Relaxed structures: I-42d CuAlSe2(110) on Fm-3m NaCl(110)

1 cell of CuAlSe2(110) on 2 of NaCl(110), with [1-1-1] along [1-1-2]; the film is strained by +0.8% and −0.4% in the plane and −0.2% along its normal. The learned potential PET-MAD placed the film on the substrate, for up to three pairs of terminations. DFT then relaxed up to 6 Å on each side of the interface, with the rest of the substrate held and the rest of the film rigid, and the same atoms of each slab alone.

The interface (12 Al, 20 Cl, 12 Cu, 20 Na and 24 Se atoms), relaxed in r2SCAN+rVV10:
88
Lattice="3.9255 5.5514 0 -3.9255 5.5514 0 0 0 56" pbc="T T F"
Cl -1.958 5.551 7.092
Cl 1.968 5.551 7.092
Na 1.958 2.779 7.292
Na 1.958 8.33 7.292
Na -3.919 5.554 9.011
Na 0.006 5.554 9.011
Cl -0.001 2.776 9.105
Cl -0.001 8.328 9.105
Cl -1.962 5.551 11.031
Cl 1.964 5.551 11.031
Na 1.959 2.776 11.079
Na 1.959 8.328 11.079
Na 0 0 13.013
Cl 0 2.776 13.013
Na 0 5.551 13.013
Cl 0 8.327 13.013
Na -1.963 2.776 14.976
Na 1.963 2.776 14.976
Cl -1.963 5.551 14.976
Cl 1.963 5.551 14.976
Na 0 0 16.939
Cl 0 2.776 16.939
Na 0 5.551 16.939
Cl 0 8.327 16.939
Na -1.963 2.776 18.901
Na 1.963 2.776 18.901
Cl -1.963 5.551 18.901
Cl 1.963 5.551 18.901
Na -3.924 5.551 20.849
Na -0.004 5.563 20.848
Cl 0.001 2.782 20.922
Cl -0.004 8.333 20.852
Cl -1.965 5.564 22.818
Cl 1.96 5.562 22.781
Na 1.931 8.34 22.85
Na -1.94 8.35 22.877
Na 0.009 5.745 24.709
Cl 0.014 8.332 24.724
Na -0.02 11.013 24.732
Cl -0.037 2.646 25.004
Se 1.909 5.075 26.824
Se -1.925 4.956 26.939
Al 0.098 3.638 27.074
Cu -0.099 9.3 27.211
Se -0.009 2.114 28.887
Cu 1.951 6.245 28.883
Al -1.949 6.319 28.9
Se 0.016 7.689 28.922
Cu -0.002 3.531 30.846
Se -1.964 4.933 30.86
Se 1.97 4.919 30.879
Al 0.005 9.092 30.867
Se -0.005 2.158 32.835
Cu -1.961 6.318 32.833
Al 1.968 6.314 32.825
Se 0.012 7.703 32.824
Al 0.009 3.536 34.799
Se -1.949 4.925 34.803
Se 1.958 4.936 34.791
Cu 0.001 9.095 34.795
Se 0.012 2.152 36.759
Al -1.958 6.314 36.76
Cu 1.965 6.318 36.768
Se -0.005 7.709 36.769
Cu 0.001 3.544 38.73
Se -1.967 4.936 38.725
Se 1.977 4.925 38.738
Al 0.009 9.087 38.734
Se -0.005 2.158 40.704
Cu -1.961 6.318 40.702
Al 1.968 6.314 40.695
Se 0.012 7.703 40.694
Al 0.009 3.536 42.669
Se -1.948 4.925 42.673
Se 1.958 4.936 42.66
Cu 0.001 9.095 42.665
Se 0.027 2.115 44.617
Al -1.923 6.292 44.638
Se 0 7.716 44.62
Cu 1.954 6.296 44.707
Se -1.925 4.85 46.544
Se 1.867 4.837 46.617
Al -0.034 9.116 46.597
Cu -0.09 3.174 46.803
Cu -2.03 6.739 47.936
Al 2.129 6.817 47.896
Se 0.058 7.771 48.542
Se 0.039 2.151 48.937

The strained slab of I-42d CuAlSe2(110) alone (12 Al, 12 Cu and 24 Se atoms), relaxed in r2SCAN+rVV10:
48
Lattice="3.9255 5.5514 0 -3.9255 5.5514 0 0 0 35.84" pbc="T T F"
Se 1.988 4.961 6.714
Se -1.917 5.019 7.114
Cu -0.081 9.543 7.714
Al 0.159 4.077 7.782
Cu 1.857 5.983 8.849
Se -0.112 2.085 9.045
Al -2.011 6.361 9.063
Se 0.02 7.657 9.119
Cu -0.028 3.541 10.963
Se 1.97 4.921 11.04
Se -1.976 4.97 11.043
Al 0.022 9.096 11.033
Se -0.019 2.183 13.006
Cu -1.975 6.343 13.004
Al 1.953 6.34 12.997
Se -0.002 7.729 12.995
Al -0.005 3.562 14.971
Se -1.963 4.951 14.975
Se 1.944 4.962 14.962
Cu -0.013 9.121 14.967
Se -0.002 2.177 16.93
Al -1.972 6.34 16.932
Cu 1.95 6.343 16.939
Se -0.019 7.735 16.941
Cu -0.013 3.57 18.902
Se -1.982 4.962 18.897
Se 1.963 4.951 18.91
Al -0.005 9.113 18.905
Se -0.019 2.183 20.876
Cu -1.975 6.343 20.874
Al 1.953 6.34 20.866
Se -0.002 7.729 20.865
Al -0.005 3.562 22.84
Se -1.963 4.951 22.844
Se 1.944 4.962 22.832
Cu -0.013 9.121 22.836
Se 0.012 2.14 24.789
Al -1.938 6.318 24.809
Se -0.014 7.741 24.791
Cu 1.939 6.322 24.879
Se -1.939 4.876 26.715
Se 1.853 4.862 26.789
Al -0.049 9.142 26.769
Cu -0.105 3.2 26.974
Cu -2.045 6.764 28.107
Al 2.115 6.843 28.067
Se 0.043 7.797 28.713
Se 0.024 2.177 29.109
